Relaxed surfaces of CdIn2GeN4 (I-42m)

Miller indices refer to the conventional cell with roughly a = 4.8 Å, c = 9.6 Å. A slab's termination, or an adsorbate's site, needn't be the most stable one. Unless it was free, the lattice is the bulk crystal's, which may come from another functional.

A (001) slab (9 Cd, 9 Ge, 18 In and 36 N atoms), relaxed in r2SCAN+rVV10 with the first 24 atoms held:
72
Lattice="7.0128 0 0 -3.5064 10.5192 0 0 0 27.1431" pbc="T T F"
Ge 0 0 11.807
Cd 3.506 0 11.807
Cd 0 3.506 11.807
Ge 3.506 3.506 11.807
Ge 0 7.013 11.807
Cd 3.506 7.013 11.807
N 1.515 0 12.896
N 5.498 0 12.896
N 1.991 3.506 12.896
N 5.022 3.506 12.896
N -1.515 7.013 12.896
N 1.515 7.013 12.896
In 1.753 1.753 14.116
In 5.26 1.753 14.116
In -1.753 5.26 14.116
In 1.753 5.26 14.116
In -1.753 8.766 14.116
In 1.753 8.766 14.116
N 3.506 1.515 15.336
N 0 1.991 15.336
N 0 5.022 15.336
N 3.506 5.498 15.336
N 3.506 8.528 15.336
N 0 9.004 15.336
Cd 3.506 4.283 7.063
Ge 3.506 7.023 7.145
Cd 3.507 9.764 7.091
Ge 0 4.08 7.241
Cd 0 7.12 7.228
Ge 0 10.045 7.164
N 1.538 3.539 8.158
N 5.476 3.54 8.158
N -1.545 10.491 8.161
N 1.546 10.491 8.16
N -1.984 7.017 8.336
N 1.983 7.016 8.336
In 1.752 1.752 9.4
In 5.261 1.752 9.4
In 1.758 5.266 9.545
In 5.255 5.266 9.545
In -1.755 8.779 9.544
In 1.754 8.779 9.543
N 0 1.511 10.66
N 3.506 1.998 10.658
N 3.507 5.023 10.727
N 0 5.487 10.727
N 0 8.537 10.728
N 3.506 9.001 10.732
Ge 3.507 0.004 16.447
Ge 0 3.498 16.43
Ge 3.506 6.996 16.416
Cd 0.001 7.053 16.421
Cd 0 0.043 16.456
Cd 3.507 3.502 16.492
N 2 0.021 17.538
N 5.014 0.02 17.538
N 1.528 3.506 17.514
N 5.486 3.507 17.516
N -1.989 7.02 17.518
N 1.99 7.019 17.518
In -1.424 5.316 18.725
In 1.435 5.312 18.731
In -2.075 8.844 18.747
In 2.077 8.843 18.746
In 1.751 1.78 18.936
In 5.264 1.778 18.937
N 3.531 5.267 20.522
N 0.006 8.579 20.483
N 3.529 5.299 21.63
N 0.005 8.598 21.594
N 3.495 9.079 22.379
N 3.485 10.124 22.703
